Relaxed structures: amorphous Al0.9Ho0.1O1.29N0.14 on GaN

The learned potential PET-MAD made the insulator by melting and quenching. DFT then relaxed each cell, the stacks only partly.

A periodic stack with two interfaces, and hydrogen caps where the channel is cut (Al47Ga120H18Ho5N128O75), relaxed in r2SCAN:
393
Lattice="9.5674 5.5237 0 -9.5674 5.5237 0 0 0 45.5604" pbc="T T T"
Ga 0.076 0.056 0.014
Ga -3.134 5.597 0.028
Ga -4.712 8.282 0.039
Ga -1.585 2.827 0.054
Ga 1.637 2.779 0.105
Ga 0.072 5.555 0.128
Ga -1.483 8.341 0.091
Ga 1.678 8.306 0.081
N -3.149 1.845 0.614
N -7.911 4.632 0.636
N -4.676 4.555 0.592
N 4.9 4.619 0.605
N -6.321 7.334 0.633
N 3.258 7.348 0.635
N 0.017 1.896 0.655
N 1.662 4.618 0.676
N -1.547 4.657 0.685
N 8.056 4.656 0.665
N -3.105 7.427 0.672
N 0.083 7.392 0.715
Ga -0.005 1.848 2.606
Ga -7.965 4.61 2.589
Ga -4.769 4.585 2.551
Ga -1.595 4.609 2.617
Ga 1.607 4.609 2.618
Ga 4.806 4.609 2.57
Ga 7.976 4.618 2.6
Ga -6.368 7.351 2.59
Ga -3.18 7.373 2.613
Ga 0.011 7.371 2.636
Ga 3.207 7.363 2.579
Ga 6.371 7.365 2.563
N 0 0 3.237
N -4.784 2.762 3.237
N -1.595 2.762 3.237
N 1.595 2.762 3.237
N 4.784 2.762 3.237
N -6.378 5.524 3.237
N -3.189 5.524 3.237
N 0 5.524 3.237
N 3.189 5.524 3.237
N 6.378 5.524 3.237
N -1.595 8.286 3.237
N 1.595 8.286 3.237
Ga 0 0 5.194
Ga -4.784 2.762 5.194
Ga -1.595 2.762 5.194
Ga 1.595 2.762 5.194
Ga 4.784 2.762 5.194
Ga -6.378 5.524 5.194
Ga -3.189 5.524 5.194
Ga 0 5.524 5.194
Ga 3.189 5.524 5.194
Ga 6.378 5.524 5.194
Ga -1.595 8.286 5.194
Ga 1.595 8.286 5.194
N -3.189 1.841 5.835
N 0 1.841 5.835
N 3.189 1.841 5.835
N -7.973 4.603 5.835
N -4.784 4.603 5.835
N -1.595 4.603 5.835
N 1.595 4.603 5.835
N 4.784 4.603 5.835
N 7.973 4.603 5.835
N -3.189 7.365 5.835
N 0 7.365 5.835
N 3.189 7.365 5.835
Ga -3.189 1.841 7.792
Ga 0 1.841 7.792
Ga 3.189 1.841 7.792
Ga -7.973 4.603 7.792
Ga -4.784 4.603 7.792
Ga -1.595 4.603 7.792
Ga 1.595 4.603 7.792
Ga 4.784 4.603 7.792
Ga 7.973 4.603 7.792
Ga -3.189 7.365 7.792
Ga 0 7.365 7.792
Ga 3.189 7.365 7.792
N 0 0 8.432
N -4.784 2.762 8.432
N -1.595 2.762 8.432
N 1.595 2.762 8.432
N 4.784 2.762 8.432
N -6.378 5.524 8.432
N -3.189 5.524 8.432
N 0 5.524 8.432
N 3.189 5.524 8.432
N 6.378 5.524 8.432
N -1.595 8.286 8.432
N 1.595 8.286 8.432
Ga 0 0 10.389
Ga -4.784 2.762 10.389
Ga -1.595 2.762 10.389
Ga 1.595 2.762 10.389
Ga 4.784 2.762 10.389
Ga -6.378 5.524 10.389
Ga -3.189 5.524 10.389
Ga 0 5.524 10.389
Ga 3.189 5.524 10.389
Ga 6.378 5.524 10.389
Ga -1.595 8.286 10.389
Ga 1.595 8.286 10.389
N -3.189 1.841 11.029
N 0 1.841 11.029
N 3.189 1.841 11.029
N -7.973 4.603 11.029
N -4.784 4.603 11.029
N -1.595 4.603 11.029
N 1.595 4.603 11.029
N 4.784 4.603 11.029
N 7.973 4.603 11.029
N -3.189 7.365 11.029
N 0 7.365 11.029
N 3.189 7.365 11.029
H -3.189 1.841 12.049
H 0 1.841 12.049
H 3.189 1.841 12.049
H -7.973 4.603 12.049
H -1.595 4.603 12.049
H 4.784 4.603 12.049
H -3.189 7.365 12.049
H 0 7.365 12.049
H 3.189 7.365 12.049
H -3.189 1.841 16.009
H 0 1.841 16.009
H 3.189 1.841 16.009
H -7.973 4.603 16.009
H -1.595 4.603 16.009
H 4.784 4.603 16.009
H -3.189 7.365 16.009
H 0 7.365 16.009
H 3.189 7.365 16.009
N -3.189 1.841 17.029
N 0 1.841 17.029
N 3.189 1.841 17.029
N -7.973 4.603 17.029
N -4.784 4.603 17.029
N -1.595 4.603 17.029
N 1.595 4.603 17.029
N 4.784 4.603 17.029
N 7.973 4.603 17.029
N -3.189 7.365 17.029
N 0 7.365 17.029
N 3.189 7.365 17.029
Ga 0 0 17.669
Ga -4.784 2.762 17.669
Ga -1.595 2.762 17.669
Ga 1.595 2.762 17.669
Ga 4.784 2.762 17.669
Ga -6.378 5.524 17.669
Ga -3.189 5.524 17.669
Ga 0 5.524 17.669
Ga 3.189 5.524 17.669
Ga 6.378 5.524 17.669
Ga -1.595 8.286 17.669
Ga 1.595 8.286 17.669
N 0 0 19.626
N -4.784 2.762 19.626
N -1.595 2.762 19.626
N 1.595 2.762 19.626
N 4.784 2.762 19.626
N -6.378 5.524 19.626
N -3.189 5.524 19.626
N 0 5.524 19.626
N 3.189 5.524 19.626
N 6.378 5.524 19.626
N -1.595 8.286 19.626
N 1.595 8.286 19.626
Ga -3.189 1.841 20.266
Ga 0 1.841 20.266
Ga 3.189 1.841 20.266
Ga -7.973 4.603 20.266
Ga -4.784 4.603 20.266
Ga -1.595 4.603 20.266
Ga 1.595 4.603 20.266
Ga 4.784 4.603 20.266
Ga 7.973 4.603 20.266
Ga -3.189 7.365 20.266
Ga 0 7.365 20.266
Ga 3.189 7.365 20.266
N -3.189 1.841 22.223
N 0 1.841 22.223
N 3.189 1.841 22.223
N -7.973 4.603 22.223
N -4.784 4.603 22.223
N -1.595 4.603 22.223
N 1.595 4.603 22.223
N 4.784 4.603 22.223
N 7.973 4.603 22.223
N -3.189 7.365 22.223
N 0 7.365 22.223
N 3.189 7.365 22.223
Ga 0 0 22.863
Ga -4.784 2.762 22.863
Ga -1.595 2.762 22.863
Ga 1.595 2.762 22.863
Ga 4.784 2.762 22.863
Ga -6.378 5.524 22.863
Ga -3.189 5.524 22.863
Ga 0 5.524 22.863
Ga 3.189 5.524 22.863
Ga 6.378 5.524 22.863
Ga -1.595 8.286 22.863
Ga 1.595 8.286 22.863
N 0 0 24.82
N -4.784 2.762 24.82
N -1.595 2.762 24.82
N 1.595 2.762 24.82
N 4.784 2.762 24.82
N -6.378 5.524 24.82
N -3.189 5.524 24.82
N 0 5.524 24.82
N 3.189 5.524 24.82
N 6.378 5.524 24.82
N -1.595 8.286 24.82
N 1.595 8.286 24.82
Ga 0.003 1.84 25.448
Ga -1.596 4.597 25.433
Ga 1.589 4.607 25.428
Ga -6.385 7.355 25.435
Ga -4.805 4.594 25.452
Ga 4.779 4.603 25.488
Ga 7.946 4.602 25.497
Ga -3.196 7.36 25.457
Ga -0.005 7.372 25.49
Ga 3.177 7.369 25.485
Ga 6.369 7.363 25.492
Ga 1.592 10.126 25.461
N 3.12 1.811 27.343
N 1.523 4.619 27.345
N -0.011 1.823 27.391
N -4.891 4.551 27.38
N -1.631 4.557 27.362
N -3.255 7.309 27.394
N 3.116 7.354 27.444
N 1.522 10.119 27.378
N 4.709 4.583 27.46
N 7.841 4.593 27.485
N -0.066 7.369 27.469
N 6.33 7.362 27.47
Ga -3.263 5.411 27.942
Ga -1.594 2.721 28.014
Ga 4.686 2.715 27.997
Ga 1.58 2.787 27.969
Ga -0.066 5.507 27.997
Ga 3.091 5.498 28.033
Ga 9.491 5.49 27.99
Ga -6.469 5.52 28.084
Ga -1.689 8.26 28.083
Ga 1.528 8.32 28.127
Ga 4.705 8.262 28.08
Ga 6.247 5.54 28.216
O 2 3.146 29.745
N -3.296 5.178 29.849
O -0.106 5.179 29.842
O 9.405 5.556 29.821
O -4.954 7.812 29.804
O -1.278 2.788 29.87
O 2.801 5.664 29.883
O -2.142 8.034 29.89
O 1.359 8.717 29.901
N -6.476 5.545 29.985
O 5.74 5.857 29.987
O 4.435 8.311 29.99
Al -3.518 6.952 30.266
Al -1.65 4.438 30.515
Al -5.008 4.514 30.546
Al 1.453 4.633 30.628
Al 2.914 1.878 30.742
Al -8.173 5.11 30.754
Al 3.97 6.701 30.792
Al -0.411 1.502 30.861
Al 1.151 7.994 31.515
N 1.261 1.323 31.572
Al 6.385 5.738 31.664
Al -1.776 8.192 31.659
O -0.364 7.3 31.864
O -1.741 1.172 31.964
O -3.249 7.075 32.04
O 2.592 7.131 31.966
O 6.683 4.028 32.123
O 3.672 2.655 32.221
O -1.881 4.438 32.219
O -4.871 4.931 32.236
O 1.069 9.62 32.192
O 0.99 4.359 32.269
O 4.777 6.122 32.302
Al -4.263 8.458 32.749
Al -3.173 5.374 33.144
Al -0.393 4.744 33.486
Al 3.502 6.741 33.502
Ho 1.771 2.378 33.567
Al -1.457 1.699 33.764
Al -5.84 4.628 33.773
Al 0.618 10.121 33.856
O 3.791 8.406 34.011
O -3.104 2.003 34.062
O -7.362 5.421 34.146
O -1.809 5.995 34.056
O 8.832 5.663 34.188
N -0.31 3.043 34.336
O -3.886 8.406 34.405
O -0.314 8.689 34.391
O -4.193 4.787 34.547
O 0.515 5.858 34.647
Al -4.171 3.017 34.897
O 3.112 5.786 34.858
Al -0.736 7.06 34.928
O 2.914 2.468 35.405
Ho -2.077 9.789 35.479
Al 4.595 2.661 35.779
Al 1.734 5.698 35.964
Al -0.315 3.059 36.204
O 4.993 7.92 36.431
O 7.275 6.107 36.517
O -1.543 7.624 36.46
O 5.495 3.908 36.697
O -2.001 3.243 36.844
O 0.713 4.389 36.847
O -6.751 4.404 36.929
O 1.22 7.258 36.878
O 0.348 1.581 36.959
O -4.859 6.918 37.023
O -0.407 9.897 37.144
Ho -7.052 6.416 37.161
Al 6.332 7.32 37.388
Al -0.15 8.216 37.53
O 2.968 5.237 37.624
Al 8.69 5.994 37.623
Ho 3.193 8.089 37.619
Al 4.65 4.745 37.989
Ho -3.147 7.523 38.122
Al -2.316 3.997 38.379
Al 1.587 4.412 38.385
O 5.189 6.305 38.511
O -2.209 5.673 38.806
O -3.617 2.995 38.934
O 2.236 2.952 39.029
N -1.709 0.986 39.142
O -1.048 8.037 39.082
O 5.313 3.63 39.244
O -0.795 3.67 39.317
O -7.611 5.833 39.451
O 1.754 8.416 39.45
O 0.92 5.603 39.6
Al -0.85 5.346 39.944
Al 6.197 6.922 39.895
Al 1.926 1.836 40.258
Al -1.028 2.206 40.27
Al 1.521 9.935 40.383
Al 1.513 7.014 40.457
Al -1.049 8.639 40.714
Al 5.509 4.078 40.896
O 0.424 2.13 41.247
O 5.456 5.876 41.227
O -2.457 2.258 41.332
N -0.064 10.049 41.34
O -6.574 4.171 41.458
O -1.437 5.131 41.508
O 0.078 7.334 41.46
O 3.851 4.069 41.613
O -4.366 6.306 41.55
O 2.824 6.955 41.639
N -2.629 8.759 41.757
O -6.916 7.006 41.932
Al -5.794 5.61 42.133
Al 4.013 5.843 42.319
Al -3.461 7.292 42.619
Al 1.002 1.461 42.764
Al 3.188 8.474 42.752
Al -1.189 10.164 42.808
Al -3.014 1.91 42.927
Al 3.29 3.254 43.042
Al -1.56 4.866 43.133
Al 0.198 7.415 43.191
N 4.761 7.685 43.461
O 7.042 5.781 43.643
O 0.112 0.3 43.727
O -4.796 8.018 43.748
O 1.708 2.744 43.807
O -1.894 3.19 43.785
O -6.11 4.955 43.754
O 3.355 4.991 43.787
O -0.113 5.758 43.843
O -2.798 6 43.785
O 1.742 8.068 43.785
O -0.939 8.629 43.884
Ga 4.829 8.209 45.349
Ga -6.273 5.468 45.502
Ga 6.508 5.555 45.482
Ga 3.266 5.51 45.55

A periodic stack with two interfaces, and hydrogen caps where the channel is cut (Al47Ga120H18Ho5N128O75), relaxed in r2SCAN:
393
Lattice="9.5674 5.5237 0 -9.5674 5.5237 0 0 0 45.4291" pbc="T T T"
Ga 9.554 5.525 0.002
Ga -6.373 5.566 0.032
Ga -4.731 8.28 0.029
Ga -3.147 5.519 0.057
Ga 1.631 2.782 0.167
Ga 0.051 5.557 0.173
N 3.232 7.409 0.524
N -3.148 1.844 0.563
N -7.961 4.642 0.637
N -4.783 4.597 0.586
N 4.819 4.629 0.602
N -1.568 10.098 0.634
N 0.025 1.827 0.654
N -1.563 4.63 0.71
N 1.706 4.639 0.695
N -3.164 7.35 0.68
N -6.331 7.377 0.694
N 0.056 7.414 0.675
Ga -3.183 1.843 2.545
Ga 3.195 7.371 2.542
Ga -0.009 1.836 2.599
Ga -7.976 4.608 2.59
Ga -4.784 4.598 2.572
Ga -1.595 4.603 2.621
Ga 1.618 4.614 2.624
Ga 4.785 4.61 2.572
Ga -6.367 7.365 2.625
Ga -3.182 7.364 2.605
Ga 0.003 7.383 2.603
Ga -1.593 10.12 2.58
N 0 0 3.237
N -4.784 2.762 3.237
N -1.595 2.762 3.237
N 1.595 2.762 3.237
N 4.784 2.762 3.237
N -6.378 5.524 3.237
N -3.189 5.524 3.237
N 0 5.524 3.237
N 3.189 5.524 3.237
N 6.378 5.524 3.237
N -1.595 8.286 3.237
N 1.595 8.286 3.237
Ga 0 0 5.194
Ga -4.784 2.762 5.194
Ga -1.595 2.762 5.194
Ga 1.595 2.762 5.194
Ga 4.784 2.762 5.194
Ga -6.378 5.524 5.194
Ga -3.189 5.524 5.194
Ga 0 5.524 5.194
Ga 3.189 5.524 5.194
Ga 6.378 5.524 5.194
Ga -1.595 8.286 5.194
Ga 1.595 8.286 5.194
N -3.189 1.841 5.835
N 0 1.841 5.835
N 3.189 1.841 5.835
N -7.973 4.603 5.835
N -4.784 4.603 5.835
N -1.595 4.603 5.835
N 1.595 4.603 5.835
N 4.784 4.603 5.835
N 7.973 4.603 5.835
N -3.189 7.365 5.835
N 0 7.365 5.835
N 3.189 7.365 5.835
Ga -3.189 1.841 7.792
Ga 0 1.841 7.792
Ga 3.189 1.841 7.792
Ga -7.973 4.603 7.792
Ga -4.784 4.603 7.792
Ga -1.595 4.603 7.792
Ga 1.595 4.603 7.792
Ga 4.784 4.603 7.792
Ga 7.973 4.603 7.792
Ga -3.189 7.365 7.792
Ga 0 7.365 7.792
Ga 3.189 7.365 7.792
N 0 0 8.432
N -4.784 2.762 8.432
N -1.595 2.762 8.432
N 1.595 2.762 8.432
N 4.784 2.762 8.432
N -6.378 5.524 8.432
N -3.189 5.524 8.432
N 0 5.524 8.432
N 3.189 5.524 8.432
N 6.378 5.524 8.432
N -1.595 8.286 8.432
N 1.595 8.286 8.432
Ga 0 0 10.389
Ga -4.784 2.762 10.389
Ga -1.595 2.762 10.389
Ga 1.595 2.762 10.389
Ga 4.784 2.762 10.389
Ga -6.378 5.524 10.389
Ga -3.189 5.524 10.389
Ga 0 5.524 10.389
Ga 3.189 5.524 10.389
Ga 6.378 5.524 10.389
Ga -1.595 8.286 10.389
Ga 1.595 8.286 10.389
N -3.189 1.841 11.029
N 0 1.841 11.029
N 3.189 1.841 11.029
N -7.973 4.603 11.029
N -4.784 4.603 11.029
N -1.595 4.603 11.029
N 1.595 4.603 11.029
N 4.784 4.603 11.029
N 7.973 4.603 11.029
N -3.189 7.365 11.029
N 0 7.365 11.029
N 3.189 7.365 11.029
H -3.189 1.841 12.049
H 0 1.841 12.049
H 3.189 1.841 12.049
H -7.973 4.603 12.049
H -1.595 4.603 12.049
H 4.784 4.603 12.049
H -3.189 7.365 12.049
H 0 7.365 12.049
H 3.189 7.365 12.049
H -3.189 1.841 16.009
H 0 1.841 16.009
H 3.189 1.841 16.009
H -7.973 4.603 16.009
H -1.595 4.603 16.009
H 4.784 4.603 16.009
H -3.189 7.365 16.009
H 0 7.365 16.009
H 3.189 7.365 16.009
N -3.189 1.841 17.029
N 0 1.841 17.029
N 3.189 1.841 17.029
N -7.973 4.603 17.029
N -4.784 4.603 17.029
N -1.595 4.603 17.029
N 1.595 4.603 17.029
N 4.784 4.603 17.029
N 7.973 4.603 17.029
N -3.189 7.365 17.029
N 0 7.365 17.029
N 3.189 7.365 17.029
Ga 0 0 17.669
Ga -4.784 2.762 17.669
Ga -1.595 2.762 17.669
Ga 1.595 2.762 17.669
Ga 4.784 2.762 17.669
Ga -6.378 5.524 17.669
Ga -3.189 5.524 17.669
Ga 0 5.524 17.669
Ga 3.189 5.524 17.669
Ga 6.378 5.524 17.669
Ga -1.595 8.286 17.669
Ga 1.595 8.286 17.669
N 0 0 19.626
N -4.784 2.762 19.626
N -1.595 2.762 19.626
N 1.595 2.762 19.626
N 4.784 2.762 19.626
N -6.378 5.524 19.626
N -3.189 5.524 19.626
N 0 5.524 19.626
N 3.189 5.524 19.626
N 6.378 5.524 19.626
N -1.595 8.286 19.626
N 1.595 8.286 19.626
Ga -3.189 1.841 20.266
Ga 0 1.841 20.266
Ga 3.189 1.841 20.266
Ga -7.973 4.603 20.266
Ga -4.784 4.603 20.266
Ga -1.595 4.603 20.266
Ga 1.595 4.603 20.266
Ga 4.784 4.603 20.266
Ga 7.973 4.603 20.266
Ga -3.189 7.365 20.266
Ga 0 7.365 20.266
Ga 3.189 7.365 20.266
N -3.189 1.841 22.223
N 0 1.841 22.223
N 3.189 1.841 22.223
N -7.973 4.603 22.223
N -4.784 4.603 22.223
N -1.595 4.603 22.223
N 1.595 4.603 22.223
N 4.784 4.603 22.223
N 7.973 4.603 22.223
N -3.189 7.365 22.223
N 0 7.365 22.223
N 3.189 7.365 22.223
Ga 0 0 22.863
Ga -4.784 2.762 22.863
Ga -1.595 2.762 22.863
Ga 1.595 2.762 22.863
Ga 4.784 2.762 22.863
Ga -6.378 5.524 22.863
Ga -3.189 5.524 22.863
Ga 0 5.524 22.863
Ga 3.189 5.524 22.863
Ga 6.378 5.524 22.863
Ga -1.595 8.286 22.863
Ga 1.595 8.286 22.863
N 0 0 24.82
N -4.784 2.762 24.82
N -1.595 2.762 24.82
N 1.595 2.762 24.82
N 4.784 2.762 24.82
N -6.378 5.524 24.82
N -3.189 5.524 24.82
N 0 5.524 24.82
N 3.189 5.524 24.82
N 6.378 5.524 24.82
N -1.595 8.286 24.82
N 1.595 8.286 24.82
Ga 3.185 1.838 25.431
Ga -0.009 1.852 25.42
Ga -3.189 1.841 25.504
Ga -4.78 4.585 25.461
Ga -1.598 4.602 25.462
Ga 1.591 4.603 25.457
Ga 4.777 4.613 25.475
Ga 7.95 4.601 25.46
Ga -3.199 7.357 25.466
Ga 0.003 7.38 25.505
Ga 3.191 7.367 25.511
Ga 1.597 10.111 25.482
N -0.037 1.853 27.322
N -4.799 4.525 27.403
N -1.63 4.619 27.389
N 1.541 4.572 27.418
N 4.727 4.608 27.431
N 7.887 4.586 27.41
N -6.413 7.332 27.359
N -3.274 7.326 27.43
N 3.176 7.344 27.449
N 6.378 7.347 27.47
N -0.057 7.394 27.484
N 1.573 10.107 27.459
Ga 9.516 5.547 27.89
Ga 1.551 2.709 27.978
Ga 4.713 2.762 28.002
Ga -6.368 5.484 27.967
Ga -0.046 5.525 28
Ga -1.6 2.774 28.123
Ga -3.246 5.479 28.059
Ga 3.107 5.506 28.089
Ga 6.297 5.529 28.139
Ga 4.776 8.226 28.138
Ga -1.717 8.264 28.057
Ga 1.515 8.301 28.323
O 8.904 5.889 29.645
O 1.554 2.091 29.794
O 4.273 2.902 29.806
O -5.944 5.603 29.798
O -2.214 8.742 29.841
N -1.268 3.022 29.94
O -3.153 5.269 29.894
O -0.06 5.637 29.916
O 2.26 7.561 29.878
O -4.466 2.844 30.044
O 2.771 5.023 29.964
O 5.664 5.636 29.987
O 0.56 9.145 29.973
Al -0.93 9.858 30.344
Al -1.546 4.716 30.439
Al -6.416 7.186 30.444
Al -0.077 1.815 30.453
Al 1.528 6.162 30.604
Al 4.354 4.566 30.732
Al -4.909 4.455 30.814
Al 5.392 7.015 31.187
Al 1.677 8.737 31.35
Al -2.768 8.647 31.61
O -6.264 3.7 31.766
O -1.618 10.016 31.937
O 5.128 3.545 32.048
O 4.161 5.988 32.009
O 1.193 7.033 32.114
O -6.545 7.119 32.15
O -0.307 1.557 32.209
O -1.684 4.515 32.195
O -4.401 5.146 32.343
O -2.293 7.216 32.308
O 1.073 10.102 32.499
O -3.019 1.841 32.602
Al -1.474 2.841 32.73
Al -2.867 5.724 32.831
Al 9.168 5.393 32.937
Al 3.958 2.696 33.139
Ho -6.448 5.183 33.453
Al 3.652 5.511 33.688
O 2.87 3.927 33.76
Al 0.884 6.935 33.867
Al 6.518 6.51 34.206
O -4.988 7.13 34.308
O -0.141 8.236 34.339
O -0.983 3.147 34.381
O 5.293 5.233 34.421
O 8.079 5.469 34.388
O 2.623 6.715 34.469
O -2.761 5.695 34.594
O 0.16 5.526 34.745
O -7.969 6.253 34.885
Al -1.485 4.68 35.265
Al -3.625 7.083 35.35
Al -1.1 9.295 35.259
Ho 1.203 2.79 35.354
O -6.551 4.067 35.514
O 5.756 7.474 35.481
N -2.798 8.745 35.94
Al 5.704 4.801 36.144
Al -7.835 5.071 36.2
Ho 3.56 7.662 36.337
Al 0.537 5.934 36.489
O -2.218 3.711 36.636
N 0.05 9.848 36.637
O 3.098 2.569 36.789
O 1.452 4.51 36.775
O -1.215 5.991 36.769
O 4.224 5.239 36.955
O -0.155 1.82 37.057
Al -3.082 2.219 37.119
O 6.921 5.819 37.118
O -4.078 6.778 37.061
O 1.376 7.314 37.141
Al 8.712 5.753 37.309
Al 2.973 4.158 37.513
Al -5.805 6.773 37.698
Al -2.835 8.012 37.661
O -7.245 5.696 37.834
Al -1.809 4.816 37.94
Al 0.37 8.537 37.946
O 4.986 8.091 38.07
O -1.266 8.018 38.585
Al -0.448 2.489 38.709
O -2.267 2.161 38.917
O -3.236 4.979 38.915
N -0.443 4.265 38.952
O 8.94 5.547 39.059
O -3.543 8.891 39.066
O 1.471 9.174 39.181
O 3.028 3.942 39.257
Al -8.416 5.6 39.443
O -5.32 6.925 39.395
O 0.944 1.896 39.723
Al -3.715 3.131 39.676
Ho 6.697 5.526 39.82
Al 4.427 3.104 40.133
Al -4.219 5.742 40.127
Al -1.926 8.002 40.314
Al 1.719 3.381 40.38
O -5.161 4.218 40.377
Al 2.74 9.136 40.422
Al -0.873 4.869 40.575
O -0.826 6.687 40.852
O 5.583 7.222 40.884
O 5.099 4.448 41.15
O -3.418 7.084 41.136
O -1.684 9.58 41.135
O -2.543 4.216 41.161
O -7.785 4.987 41.172
O 3.063 2.616 41.365
O 2.833 7.656 41.375
N 0.721 4.476 41.462
Ho 0.853 6.788 42.2
Al 4.377 7.256 42.192
Al -2.862 3.84 42.847
Al 4.992 4.452 42.869
Al -8.032 4.788 42.907
Al -3.202 7.192 42.946
Al -1.546 9.776 42.886
Al 3.095 2.063 42.997
Al 0.295 3.851 43.093
O -4.404 2.889 43.381
O 3.897 5.816 43.38
N -1.337 3.146 43.544
O 6.552 5.115 43.529
N -1.656 8.057 43.49
N -4.776 8.204 43.541
O 1.608 8.636 43.536
O -0.111 10.728 43.511
O -3.255 5.509 43.593
O -6.772 5.877 43.598
O 1.689 2.876 43.739
O 0.453 5.5 43.844
Ga -4.715 2.78 45.286
Ga -1.522 2.795 45.339
Ga 3.267 5.577 45.326
Ga 6.444 5.511 45.399
Ga -1.562 8.218 45.36
Ga 1.603 8.341 45.382
